Relaxed crystal structures

SrCaU2O8 (R-3m), relaxed in PBE0:
{"group": "R-3m", "cell": {"a": 3.893, "c": 35.822}, "sites": [["Sr", "3a", 0, 0, 0], ["Ca", "3b", 0, 0, 0.5], ["U", "6c", 0, 0, 0.2475], ["O", "6c", 0, 0, 0.0721], ["O", "6c", 0, 0, 0.1937], ["O", "6c", 0, 0, 0.3017], ["O", "6c", 0, 0, 0.4333]]}
